Relaxed structures: Fm-3m CsH(111) on Pmn21 Ag3PSe4(010)

6 cells of CsH(111) on 2 of Ag3PSe4(010), with [11-2] along [100]; the film is strained by +3.1% and +1.8% in the plane and −2.2% along its normal. The learned potential PET-MAD placed the film on the substrate, for up to three pairs of terminations. DFT then relaxed up to 6 Å on each side of the interface, with the rest of the substrate held and the rest of the film rigid, and the same atoms of each slab alone.

The interface (48 Ag, 30 Cs, 30 H, 16 P and 64 Se atoms), relaxed in r2SCAN+rVV10:
188
Lattice="0 7.9721 0 -13.6347 0 0 0 0 60.48" pbc="T T F"
Se -9.807 1.784 6.905
Se -2.989 1.784 6.905
Se -9.803 6.195 6.903
Se -2.985 6.195 6.903
Se -12.723 7.962 7.894
Se -5.905 7.962 7.894
P -10.497 0.003 8.048
P -3.679 0.003 8.048
Ag -7.552 2.116 8.049
Ag -0.735 2.116 8.049
Ag -7.555 5.837 8.037
Ag -0.737 5.837 8.037
Ag -9.965 3.989 8.408
Ag -3.147 3.989 8.408
Se -12.836 3.983 8.937
Se -6.019 3.983 8.937
Se -9.579 0.003 10.107
Se -2.762 0.003 10.107
Ag -6.838 0 10.378
Ag -0.02 0 10.378
Se -9.247 3.985 10.941
P -7.016 3.987 10.918
Se -2.43 3.985 10.941
P -0.199 3.987 10.918
Ag -10.624 1.806 11.672
Ag -3.807 1.806 11.672
Ag -10.624 6.166 11.672
Ag -3.807 6.166 11.672
Se -13.167 2.17 12
Se -6.349 2.17 12
Se -13.167 5.802 12
Se -6.349 5.802 12
Se -9.758 1.816 14.209
Se -2.941 1.816 14.209
Se -9.758 6.157 14.209
Se -2.941 6.157 14.209
Ag -7.216 2.18 14.536
Ag -0.399 2.18 14.536
Ag -7.216 5.792 14.536
Ag -0.399 5.792 14.536
Se -12.659 0 15.285
P -10.439 0 15.328
Se -5.842 0 15.285
P -3.622 0 15.328
Ag -10.229 3.986 15.654
Ag -3.412 3.986 15.654
Se -12.914 3.986 16.028
Se -6.097 3.986 16.028
Se -9.505 0 17.346
Se -2.688 0 17.346
Ag -6.821 0 17.721
Ag -0.003 0 17.721
P -7.031 3.986 18.046
P -0.213 3.986 18.046
Se -9.251 3.986 18.09
Se -2.433 3.986 18.09
Ag -10.624 1.806 18.838
Ag -3.807 1.806 18.838
Ag -10.624 6.166 18.838
Ag -3.807 6.166 18.838
Se -13.167 2.17 19.166
Se -6.349 2.17 19.166
Se -13.167 5.802 19.166
Se -6.349 5.802 19.166
Se -9.758 1.816 21.374
Se -2.941 1.816 21.374
Se -9.758 6.157 21.374
Se -2.941 6.157 21.374
Ag -7.216 2.18 21.702
Ag -0.399 2.18 21.702
Ag -7.216 5.792 21.702
Ag -0.399 5.792 21.702
Se -12.659 0 22.451
P -10.439 0 22.494
Se -5.842 0 22.451
P -3.622 0 22.494
Ag -10.229 3.986 22.82
Ag -3.412 3.986 22.82
Se -12.914 3.986 23.194
Se -6.097 3.986 23.194
Se -9.505 0 24.512
Se -2.688 0 24.512
Ag -6.821 0 24.887
Ag -0.003 0 24.887
P -7.031 3.986 25.212
P -0.213 3.986 25.212
Se -9.251 3.986 25.255
Se -2.433 3.986 25.255
Ag -10.624 1.806 26.004
Ag -3.807 1.806 26.004
Ag -10.624 6.166 26.004
Ag -3.807 6.166 26.004
Se -13.167 2.17 26.332
Se -6.349 2.17 26.332
Se -13.167 5.802 26.332
Se -6.349 5.802 26.332
Se -9.758 1.816 28.54
Se -2.941 1.816 28.54
Se -9.758 6.157 28.54
Se -2.941 6.157 28.54
Ag -7.216 2.18 28.868
Ag -0.399 2.18 28.868
Ag -7.216 5.792 28.868
Ag -0.399 5.792 28.868
P -10.417 0 29.644
P -3.608 0.001 29.644
Se -12.66 7.971 29.597
Se -5.852 0 29.651
Ag -10.228 3.989 30.088
Ag -3.417 3.985 30.083
Se -12.958 3.984 30.398
Se -6.142 3.987 30.418
Se -2.623 0.006 31.641
Se -9.419 7.971 31.638
Ag -13.424 0.028 32.1
Ag -6.563 0.037 32.187
Ag -11.014 1.827 32.517
Ag -4.164 1.897 32.505
P -7.086 3.996 32.479
P -0.276 4.005 32.451
Ag -10.947 6.064 32.495
Ag -4.2 6.116 32.506
Se -9.347 3.941 32.604
Se -2.538 4.014 32.6
Se -13.278 2.186 33.622
Se -13.245 5.829 33.586
Se -6.415 2.211 33.683
Se -6.457 5.81 33.666
Cs -4.016 4.192 36.295
Cs -8.643 4.178 36.418
Cs -13.143 4.101 36.828
H -6.312 5.441 37.806
H -10.825 5.434 38.019
H -1.847 5.422 37.992
H -4.035 1.986 38.168
H -8.623 1.978 38.278
H -13.139 1.878 38.579
Cs -4.068 7.16 39.433
Cs -8.584 7.155 39.471
Cs -13.15 7.102 39.607
Cs -6.304 3.091 39.864
Cs -10.809 3.056 40.034
Cs -1.864 3.05 39.997
H -6.318 0.393 41.505
H -10.846 0.349 41.573
H -1.813 0.355 41.56
H -13.152 4.467 41.599
H -8.56 4.476 41.607
H -4.081 4.471 41.61
Cs -13.143 1.761 43.284
Cs -8.598 1.761 43.284
Cs -4.053 1.761 43.284
Cs -10.87 5.747 43.284
Cs -6.325 5.747 43.284
Cs -1.78 5.747 43.284
H -10.87 3.089 45.066
H -6.325 3.089 45.066
H -1.78 3.089 45.066
H -13.143 7.075 45.066
H -8.598 7.075 45.066
H -4.053 7.075 45.066
Cs -10.87 0.432 46.849
Cs -6.325 0.432 46.849
Cs -1.78 0.432 46.849
Cs -13.143 4.418 46.849
Cs -8.598 4.418 46.849
Cs -4.053 4.418 46.849
H -13.147 1.863 48.64
H -8.602 1.863 48.64
H -4.057 1.863 48.64
H -10.872 5.67 48.596
H -6.327 5.67 48.596
H -1.782 5.67 48.596
Cs -13.139 7.159 50.166
Cs -8.594 7.159 50.166
Cs -4.049 7.159 50.166
Cs -10.873 3.013 50.644
Cs -6.328 3.013 50.644
Cs -1.783 3.013 50.644
H -10.865 0.271 51.903
H -6.321 0.271 51.903
H -1.776 0.271 51.903
H -13.14 4.819 52.353
H -8.595 4.819 52.353
H -4.051 4.819 52.353
Cs -10.865 6.115 53.65
Cs -6.32 6.115 53.65
Cs -1.775 6.115 53.65

The strained slab of Fm-3m CsH(111) alone (30 Cs and 30 H atoms), relaxed in r2SCAN+rVV10:
60
Lattice="0 7.9721 0 -13.6347 0 0 0 0 30.24" pbc="T T F"
Cs -13.147 4.09 6.622
Cs -8.606 4.109 6.584
Cs -4.067 4.112 6.584
H -10.869 5.388 7.84
H -6.337 5.393 7.825
H -1.794 5.387 7.831
H -13.134 1.929 8.341
H -8.593 1.935 8.293
H -4.048 1.938 8.295
Cs -13.136 7.154 9.615
Cs -8.594 7.163 9.595
Cs -4.046 7.164 9.597
Cs -6.321 3.06 10.043
Cs -10.849 3.053 10.06
Cs -1.786 3.055 10.053
H -10.858 0.362 11.562
H -6.318 0.368 11.552
H -1.779 0.361 11.557
H -13.134 4.496 11.618
H -8.584 4.505 11.62
H -4.048 4.502 11.619
Cs -13.127 1.783 13.364
Cs -8.582 1.783 13.364
Cs -4.037 1.783 13.364
Cs -10.855 5.769 13.364
Cs -6.31 5.769 13.364
Cs -1.765 5.769 13.364
H -10.855 3.111 15.147
H -6.31 3.111 15.147
H -1.765 3.111 15.147
H -13.127 7.097 15.147
H -8.582 7.097 15.147
H -4.037 7.097 15.147
Cs -10.855 0.454 16.929
Cs -6.31 0.454 16.929
Cs -1.765 0.454 16.929
Cs -13.127 4.44 16.929
Cs -8.582 4.44 16.929
Cs -4.037 4.44 16.929
H -13.131 1.885 18.72
H -8.586 1.885 18.72
H -4.041 1.885 18.72
H -10.856 5.692 18.677
H -6.311 5.692 18.677
H -1.767 5.692 18.677
Cs -13.123 7.181 20.246
Cs -8.579 7.181 20.246
Cs -4.034 7.181 20.246
Cs -10.858 3.035 20.724
Cs -6.313 3.035 20.724
Cs -1.768 3.035 20.724
H -10.85 0.292 21.983
H -6.305 0.292 21.983
H -1.76 0.292 21.983
H -13.125 4.841 22.434
H -8.58 4.841 22.434
H -4.035 4.841 22.434
Cs -10.85 6.137 23.731
Cs -6.305 6.137 23.731
Cs -1.76 6.137 23.731
